Relaxed structures from a DFT study of these cases:
- a top Hf atom (originally bonded to 5 F and 1 O) carrying 3 acac (the surface has 3 F fewer) on amorphous HfO2 with 6.7 F per nm²
- the reaction Hf* + 4 F* + 4 Sn(acac)2(g) → Hf vacancy + Hf(acac)4(g) + 4 SnF(acac)(g) at a top Hf atom (originally bonded to 5 F and 1 O) on amorphous HfO2 with 6.7 F per nm²
- a top Hf atom (originally bonded to 5 F and 1 O) carrying 4 acac (the surface has 4 F fewer) on amorphous HfO2 with 6.7 F per nm²
- the reaction Hf(acac)3* + F* + Sn(acac)2(g) → Hf(acac)4* + SnF(acac)(g) at a top Hf atom (originally bonded to 5 F and 1 O) on amorphous HfO2 with 6.7 F per nm²
- the reaction Hf* + 4 F* + 4 Hacac(g) → Hf vacancy + Hf(acac)4(g) + 4 HF(g) at a top Hf atom (originally bonded to 5 F and 1 O) on amorphous HfO2 with 6.7 F per nm²
- the reaction Hf(acac)3* + F* + Hacac(g) → Hf(acac)4* + HF(g) at a top Hf atom (originally bonded to 5 F and 1 O) on amorphous HfO2 with 6.7 F per nm²
- the reaction Hf(acac)4* → Hf vacancy + Hf(acac)4(g) at a top Hf atom (originally bonded to 5 F and 1 O) on amorphous HfO2 with 6.7 F per nm²
- the reaction Hf* + 4 F* → Hf vacancy + HfF4(g) at a top Hf atom (originally bonded to 5 F and 1 O) on amorphous HfO2 with 6.7 F per nm²

They can include metastable forms and reference structures, such as a clean host or a free molecule. Learned potentials proposed many of the starting structures, and made any amorphous part.

A slab (C20F4H34Hf28O63), relaxed in r2SCAN+rVV10 with the first 49 atoms held:
149
Lattice="11.0452 0 0 -0.3012 10.8186 0 0 0 32.5" pbc="T T F"
H 3.936 6.808 6
O 4.147 7.473 6.655
H 0.503 1.544 7.021
H 2.618 3.776 7.005
O 1.034 0.885 7.479
O 1.971 3.436 7.627
H 6.892 8.544 7.691
O 1.544 9.102 7.869
O 9.528 8.735 8.066
Hf 3.057 7.979 8.209
H 4.377 10.627 8.22
O 2.018 6.307 8.3
O 4.565 9.685 8.312
O 6.901 8.257 8.61
Hf -0.088 9.996 8.559
O 10.165 4.413 8.75
Hf 2.333 1.742 8.914
O 4.261 1.958 8.916
Hf 1.026 4.792 8.981
H 6.879 6.044 8.958
O 9.872 0.572 9.287
O 6.962 5.309 9.578
O 7.571 2.533 9.751
Hf 8.725 8.243 9.782
O 1.72 0.124 9.932
Hf 5.617 9.168 10.042
O 1.548 3.061 10.13
Hf 8.717 4.309 10.109
O 3.958 7.954 10.117
Hf 5.618 2.347 10.356
O 9.403 6.454 10.389
O 10.53 9.066 10.431
O 5.564 0.263 10.567
Hf 8.797 1.012 10.78
O 7.66 9.826 10.836
O 0.983 5.385 10.872
O 5.046 4.194 10.951
O 6.887 7.56 10.973
O 9.74 2.813 11.216
Hf 6.206 5.764 11.69
O 1.466 8.172 11.661
Hf 0.733 10.249 11.7
Hf -0.152 6.857 11.828
Hf 0.517 3.438 11.92
O 7.726 4.499 11.956
O 4.279 2.079 12.061
O 6.846 1.814 12.203
Hf 3.387 7.977 12.179
O 5.192 9.052 12.168
O 9.929 0.158 12.256
O 0.957 1.469 12.298
O 4.179 6.113 12.337
O 10.285 5.038 12.559
O 2.816 10.146 12.563
Hf 5.182 0.308 12.674
Hf 4.009 4.007 12.678
O 9.386 8.081 12.779
Hf 7.357 8.738 12.757
O 2.119 3.823 13.255
O 6.735 6.874 13.436
O 6.646 10.448 13.572
Hf 7.356 3.097 13.674
O 5.624 4.125 13.711
O 0.432 9.877 13.68
O 0.406 6.844 13.927
Hf 10.737 1.053 13.957
O 10.932 3.128 14.157
O 8.794 1.725 14.3
O 2.947 8.058 14.273
O 4.302 0.39 14.521
Hf 10.224 5.111 14.529
Hf 10.157 8.59 14.708
Hf 2.23 10.078 14.693
O 8.226 4.726 14.79
O 7.919 8.696 14.871
O 1.575 1.177 14.953
O 6.458 1.841 15.152
Hf 1.792 3.271 15.244
Hf 7.92 0.166 15.312
Hf 7.505 6.655 15.279
O 9.631 10.483 15.312
O 3.161 5.147 15.362
Hf 1.81 6.822 15.558
O 9.5 6.796 15.566
O 0.742 4.977 15.723
O 0.927 8.681 15.838
F 5.783 5.694 15.911
O 3.671 2.842 16.103
Hf 4.896 1.245 16.238
F 5.875 10.354 16.386
F 3.011 10.557 16.626
Hf 4.289 4.738 16.916
O 0.872 2.711 17.08
O 3.394 6.907 17.145
F 8.228 0.83 17.172
H 8.546 3.371 17.182
O 7.263 7.253 17.25
H 0.695 0.038 17.443
O 5.823 3.234 17.352
O 0.756 6.614 17.56
H 7.825 4.894 17.715
H 10.227 0.841 17.81
H 9.629 8.348 17.793
C 8.03 3.867 18.012
H 5.339 8.233 17.96
H 8.379 9.573 18.029
C 0.94 2.009 18.121
C 0.209 0.714 18.158
C 6.776 3.103 18.226
O 2.88 4.272 18.348
C 3.336 7.599 18.267
H 4.179 9.506 18.331
O 4.835 0.98 18.42
C 7.736 7.578 18.386
C 8.787 8.639 18.43
C 4.482 8.484 18.572
O 5.483 5.604 18.707
C 1.05 6.88 18.742
H 8.681 3.846 18.885
H 0.23 0.256 19.147
C 2.256 7.527 19.11
C 6.642 2.229 19.292
C 1.662 2.442 19.259
C 2.513 3.527 19.336
C 5.62 1.269 19.371
H 10.12 6.366 19.4
H 9.149 8.82 19.441
C 7.27 6.969 19.546
C 6.221 6.025 19.643
H 4.737 8.449 19.632
C 0.077 6.466 19.811
H 7.408 2.224 20.055
H 2.326 7.998 20.082
H 1.536 1.866 20.165
H 0.388 5.481 20.178
H 7.749 7.252 20.474
H 5.73 10.357 20.525
C 5.469 0.471 20.634
H 4.153 3.609 20.667
C 3.096 3.878 20.667
H 0.082 7.153 20.658
H 4.421 0.207 20.774
H 3.038 4.959 20.806
H 6.01 4.407 21.016
C 5.975 5.496 21.036
H 4.979 5.789 21.37
H 5.854 1.003 21.503
H 2.597 3.364 21.486
H 6.71 5.865 21.748

A slab (C20F4H34Hf28O63), relaxed in r2SCAN+rVV10 with the first 49 atoms held:
149
Lattice="11.0452 0 0 -0.3012 10.8186 0 0 0 32.5" pbc="T T F"
H 3.936 6.808 6
O 4.147 7.473 6.655
H 0.503 1.544 7.021
H 2.618 3.776 7.005
O 1.034 0.885 7.479
O 1.971 3.436 7.627
H 6.892 8.544 7.691
O 1.544 9.102 7.869
O 9.528 8.735 8.066
Hf 3.057 7.979 8.209
H 4.377 10.627 8.22
O 2.018 6.307 8.3
O 4.565 9.685 8.312
O 6.901 8.257 8.61
Hf -0.088 9.996 8.559
O 10.165 4.413 8.75
Hf 2.333 1.742 8.914
O 4.261 1.958 8.916
Hf 1.026 4.792 8.981
H 6.879 6.044 8.958
O 9.872 0.572 9.287
O 6.962 5.309 9.578
O 7.571 2.533 9.751
Hf 8.725 8.243 9.782
O 1.72 0.124 9.932
Hf 5.617 9.168 10.042
O 1.548 3.061 10.13
Hf 8.717 4.309 10.109
O 3.958 7.954 10.117
Hf 5.618 2.347 10.356
O 9.403 6.454 10.389
O 10.53 9.066 10.431
O 5.564 0.263 10.567
Hf 8.797 1.012 10.78
O 7.66 9.826 10.836
O 0.983 5.385 10.872
O 5.046 4.194 10.951
O 6.887 7.56 10.973
O 9.74 2.813 11.216
Hf 6.206 5.764 11.69
O 1.466 8.172 11.661
Hf 0.733 10.249 11.7
Hf -0.152 6.857 11.828
Hf 0.517 3.438 11.92
O 7.726 4.499 11.956
O 4.279 2.079 12.061
O 6.846 1.814 12.203
Hf 3.387 7.977 12.179
O 5.192 9.052 12.168
O 9.947 0.169 12.242
O 0.992 1.487 12.322
O 4.183 6.13 12.361
Hf 5.221 0.304 12.648
O 10.27 5.049 12.568
O 2.784 10.143 12.555
Hf 4.049 3.941 12.797
O 9.4 8.104 12.791
Hf 7.37 8.755 12.757
O 2.084 4.075 13.203
O 6.806 6.899 13.431
Hf 7.395 3.185 13.609
O 5.765 4.343 13.622
O 6.674 10.473 13.589
O 0.417 9.892 13.689
Hf 10.72 1.062 13.947
O 0.416 6.845 13.944
O -0.084 3.137 14.12
O 8.802 1.788 14.291
O 2.914 8.054 14.299
O 4.373 0.191 14.494
Hf 10.242 5.131 14.54
Hf 10.132 8.632 14.715
Hf 2.22 10.039 14.686
O 8.25 4.766 14.826
O 3.805 2.836 14.885
O 7.923 8.715 14.884
O 1.498 1.2 15.008
O 6.458 1.96 15.114
Hf 1.828 3.255 15.104
Hf 7.891 0.292 15.34
Hf 7.542 6.717 15.279
O 9.591 10.523 15.306
Hf 1.75 6.848 15.563
O 9.547 6.83 15.587
O 3.16 5.274 15.709
O 0.733 4.925 15.755
F 5.685 6.176 15.938
O 0.897 8.702 15.862
Hf 4.75 1.456 15.957
F 5.845 10.654 16.481
F 2.928 10.661 16.568
H 8.238 3.657 16.991
F 8.355 1.019 17.147
O 2.076 2.889 17.197
O 5.553 3.682 17.222
Hf 4.319 5.379 17.22
O 3.389 7.336 17.24
O 7.432 7.399 17.307
H 1.063 0.479 17.474
H 10.716 1.541 17.527
O 0.858 6.63 17.626
H 9.753 8.626 17.684
C 7.818 4.025 17.932
H 7.721 5.109 17.855
H 8.515 9.863 17.918
C 0.579 1.253 18.073
C 6.495 3.375 18.091
H 5.266 8.702 18.106
O 4.364 1.462 18.166
C 1.5 2.417 18.215
C 3.239 8.084 18.311
C 8.931 8.938 18.335
C 7.877 7.881 18.384
H 4.097 9.984 18.39
H 8.494 3.764 18.744
C 1.009 7.174 18.74
C 4.377 8.967 18.671
O 3.168 4.73 18.797
O 5.583 6.135 18.794
H 0.276 0.858 19.042
C 6.264 2.473 19.103
C 2.093 8.028 19.067
C 5.092 1.69 19.165
H 10.069 6.664 19.348
H 9.323 9.167 19.325
C 1.71 3.005 19.484
C 7.376 7.433 19.623
C 2.495 4.123 19.701
H 4.577 8.94 19.743
C 6.286 6.577 19.757
C 0 6.825 19.8
H 7.014 2.354 19.872
H 2.055 8.599 19.986
H 1.194 2.578 20.334
H 0.302 5.876 20.252
H 3.732 0.585 20.388
C 4.704 1.066 20.476
H 7.847 7.798 20.526
H -0.058 7.576 20.588
H 5.453 0.322 20.757
H 2.573 5.774 21.049
C 2.61 4.684 21.091
C 5.868 6.147 21.136
H 5.835 5.055 21.166
H 4.682 1.819 21.266
H 4.856 6.506 21.332
H 3.583 4.41 21.506
H 1.832 4.306 21.752
H 6.54 6.514 21.909

A slab (C20F4H34Hf28O63), relaxed in r2SCAN+rVV10 with the first 49 atoms held:
149
Lattice="11.0452 0 0 -0.3012 10.8186 0 0 0 32.5" pbc="T T F"
H 3.936 6.808 6
O 4.147 7.473 6.655
H 0.503 1.544 7.021
H 2.618 3.776 7.005
O 1.034 0.885 7.479
O 1.971 3.436 7.627
H 6.892 8.544 7.691
O 1.544 9.102 7.869
O 9.528 8.735 8.066
Hf 3.057 7.979 8.209
H 4.377 10.627 8.22
O 2.018 6.307 8.3
O 4.565 9.685 8.312
O 6.901 8.257 8.61
Hf -0.088 9.996 8.559
O 10.165 4.413 8.75
Hf 2.333 1.742 8.914
O 4.261 1.958 8.916
Hf 1.026 4.792 8.981
H 6.879 6.044 8.958
O 9.872 0.572 9.287
O 6.962 5.309 9.578
O 7.571 2.533 9.751
Hf 8.725 8.243 9.782
O 1.72 0.124 9.932
Hf 5.617 9.168 10.042
O 1.548 3.061 10.13
Hf 8.717 4.309 10.109
O 3.958 7.954 10.117
Hf 5.618 2.347 10.356
O 9.403 6.454 10.389
O 10.53 9.066 10.431
O 5.564 0.263 10.567
Hf 8.797 1.012 10.78
O 7.66 9.826 10.836
O 0.983 5.385 10.872
O 5.046 4.194 10.951
O 6.887 7.56 10.973
O 9.74 2.813 11.216
Hf 6.206 5.764 11.69
O 1.466 8.172 11.661
Hf 0.733 10.249 11.7
Hf -0.152 6.857 11.828
Hf 0.517 3.438 11.92
O 7.726 4.499 11.956
O 4.279 2.079 12.061
O 6.846 1.814 12.203
Hf 3.387 7.977 12.179
O 5.192 9.052 12.168
O 9.948 0.168 12.242
O 0.992 1.487 12.322
O 4.184 6.13 12.362
Hf 5.221 0.304 12.648
O 10.27 5.049 12.567
O 2.785 10.142 12.555
Hf 4.049 3.941 12.796
O 9.398 8.103 12.791
Hf 7.369 8.754 12.757
O 2.084 4.075 13.202
O 6.805 6.898 13.431
Hf 7.395 3.184 13.61
O 5.764 4.341 13.623
O 6.675 10.472 13.588
O 0.417 9.891 13.689
Hf 10.72 1.062 13.948
O 0.415 6.847 13.944
O -0.085 3.137 14.12
O 8.802 1.787 14.292
O 2.914 8.053 14.299
O 4.373 0.19 14.493
Hf 10.241 5.131 14.54
Hf 10.132 8.631 14.714
Hf 2.22 10.038 14.685
O 8.25 4.765 14.826
O 3.804 2.834 14.888
O 7.922 8.715 14.885
O 1.497 1.199 15.008
O 6.458 1.959 15.114
Hf 1.827 3.254 15.104
Hf 7.891 0.29 15.34
Hf 7.542 6.717 15.28
O 9.592 10.522 15.306
Hf 1.75 6.847 15.564
O 9.546 6.83 15.588
O 3.159 5.272 15.71
O 0.732 4.927 15.754
F 5.685 6.174 15.94
O 0.897 8.701 15.863
Hf 4.751 1.456 15.957
F 5.844 10.652 16.481
F 2.927 10.658 16.567
H 8.231 3.652 16.986
F 8.354 1.015 17.148
O 2.066 2.888 17.196
O 5.549 3.675 17.22
Hf 4.319 5.376 17.22
O 3.389 7.334 17.241
O 7.431 7.397 17.308
H 1.067 0.47 17.482
H 10.718 1.528 17.518
O 0.858 6.629 17.629
H 9.759 8.612 17.688
C 7.814 4.018 17.929
H 7.718 5.102 17.854
H 8.524 9.854 17.914
C 0.576 1.246 18.073
C 6.491 3.368 18.089
H 5.274 8.679 18.125
O 4.359 1.459 18.165
C 1.495 2.412 18.215
C 3.241 8.079 18.314
C 8.936 8.929 18.336
C 7.879 7.875 18.385
H 4.111 9.974 18.369
H 8.492 3.754 18.739
C 1.011 7.169 18.744
C 4.38 8.96 18.673
O 3.167 4.723 18.794
O 5.585 6.128 18.795
H 0.267 0.855 19.042
C 6.259 2.468 19.102
C 2.097 8.02 19.073
C 5.086 1.687 19.164
H 9.326 9.16 19.326
H 10.074 6.651 19.354
C 1.711 2.995 19.485
C 7.381 7.424 19.623
C 2.498 4.113 19.701
H 4.566 8.953 19.748
C 6.29 6.567 19.758
C 0.004 6.818 19.805
H 7.009 2.349 19.872
H 2.061 8.587 19.994
H 1.201 2.566 20.336
H 0.311 5.872 20.261
H 3.729 0.575 20.385
C 4.695 1.066 20.476
H 7.852 7.787 20.526
H -0.057 7.572 20.59
H 5.451 0.331 20.765
C 2.621 4.67 21.091
H 2.574 5.759 21.054
C 5.878 6.132 21.136
H 5.845 5.04 21.162
H 4.662 1.823 21.262
H 4.866 6.49 21.337
H 3.602 4.404 21.493
H 1.854 4.282 21.758
H 6.552 6.497 21.909

A slab (C20F4H34Hf28O63), relaxed in r2SCAN+rVV10 with the first 49 atoms held:
149
Lattice="11.0452 0 0 -0.3012 10.8186 0 0 0 32.5" pbc="T T F"
H 3.936 6.808 6
O 4.147 7.473 6.655
H 0.503 1.544 7.021
H 2.618 3.776 7.005
O 1.034 0.885 7.479
O 1.971 3.436 7.627
H 6.892 8.544 7.691
O 1.544 9.102 7.869
O 9.528 8.735 8.066
Hf 3.057 7.979 8.209
H 4.377 10.627 8.22
O 2.018 6.307 8.3
O 4.565 9.685 8.312
O 6.901 8.257 8.61
Hf -0.088 9.996 8.559
O 10.165 4.413 8.75
Hf 2.333 1.742 8.914
O 4.261 1.958 8.916
Hf 1.026 4.792 8.981
H 6.879 6.044 8.958
O 9.872 0.572 9.287
O 6.962 5.309 9.578
O 7.571 2.533 9.751
Hf 8.725 8.243 9.782
O 1.72 0.124 9.932
Hf 5.617 9.168 10.042
O 1.548 3.061 10.13
Hf 8.717 4.309 10.109
O 3.958 7.954 10.117
Hf 5.618 2.347 10.356
O 9.403 6.454 10.389
O 10.53 9.066 10.431
O 5.564 0.263 10.567
Hf 8.797 1.012 10.78
O 7.66 9.826 10.836
O 0.983 5.385 10.872
O 5.046 4.194 10.951
O 6.887 7.56 10.973
O 9.74 2.813 11.216
Hf 6.206 5.764 11.69
O 1.466 8.172 11.661
Hf 0.733 10.249 11.7
Hf -0.152 6.857 11.828
Hf 0.517 3.438 11.92
O 7.726 4.499 11.956
O 4.279 2.079 12.061
O 6.846 1.814 12.203
Hf 3.387 7.977 12.179
O 5.192 9.052 12.168
O 9.945 0.171 12.237
O 0.988 1.49 12.327
O 4.184 6.131 12.363
O 2.763 10.146 12.546
Hf 5.238 0.304 12.641
O 10.274 5.051 12.571
Hf 4.05 3.945 12.799
O 9.396 8.11 12.788
Hf 7.369 8.732 12.773
O 2.085 4.072 13.2
O 6.833 6.866 13.429
Hf 7.402 3.198 13.606
O 5.766 4.356 13.638
O 6.687 10.461 13.601
O 0.404 9.886 13.689
Hf 10.699 1.052 13.94
O 0.41 6.863 13.946
O 10.952 3.13 14.123
O 8.793 1.789 14.295
O 2.901 8.076 14.29
O 4.372 0.143 14.469
Hf 10.265 5.137 14.538
Hf 10.119 8.614 14.719
Hf 2.204 10.039 14.68
O 8.271 4.753 14.805
O 3.796 2.867 14.871
O 7.92 8.663 14.91
O 1.479 1.182 15.004
O 6.452 1.982 15.108
Hf 1.815 3.212 15.091
Hf 7.517 6.67 15.307
O 9.566 10.512 15.294
Hf 7.881 0.303 15.351
O 9.544 6.808 15.591
Hf 1.769 6.867 15.575
O 0.816 4.936 15.701
O 3.308 5.483 15.764
Hf 4.741 1.45 15.903
F 5.547 6.934 15.892
O 0.894 8.718 15.873
F 5.832 10.661 16.482
F 2.925 10.811 16.589
H 8.865 3.56 17.077
O 6.257 4.618 17.108
F 8.35 1.03 17.158
O 2.004 2.897 17.17
Hf 4.476 5.8 17.229
O 3.26 7.566 17.317
O 7.501 7.262 17.407
H 8.798 5.286 17.494
H 1.038 0.493 17.638
O 0.819 6.549 17.634
H 9.854 8.388 17.577
H 10.729 1.591 17.747
H 8.781 9.792 17.727
C 8.525 4.286 17.827
O 4.812 2.145 17.898
C 7.056 4.064 17.952
C 0.617 1.3 18.244
C 9.095 8.857 18.205
H 4.898 9.226 18.232
C 1.581 2.442 18.262
C 7.915 7.952 18.377
C 2.991 8.27 18.394
O 3.411 4.679 18.568
H 3.536 10.28 18.575
H 9.036 4.047 18.758
C 0.891 7.07 18.766
C 3.974 9.307 18.8
C 5.582 2.291 18.904
C 6.64 3.191 18.964
O 5.359 6.648 19.023
C 1.857 8.042 19.132
H 0.382 0.942 19.246
H 9.534 9.128 19.165
H 9.984 6.417 19.36
C 2.014 3.011 19.483
C 2.875 4.094 19.574
C 7.279 7.895 19.634
H 5.877 0.394 19.788
H 7.357 3.007 19.753
C -0.082 6.581 19.806
C 6.072 7.251 19.888
H 4.17 9.261 19.871
C 5.401 1.343 20.051
H 1.731 8.584 20.06
H 4.339 1.154 20.208
H 0.277 5.611 20.164
H 1.63 2.596 20.404
H 7.737 8.437 20.451
H -0.162 7.258 20.656
C 3.234 4.647 20.919
H 2.977 5.708 20.948
H 5.858 1.72 20.965
H 4.317 4.581 21.044
C 5.545 7.269 21.3
H 4.468 7.437 21.295
H 2.735 4.122 21.732
H 5.717 6.292 21.758
H 6.036 8.025 21.911
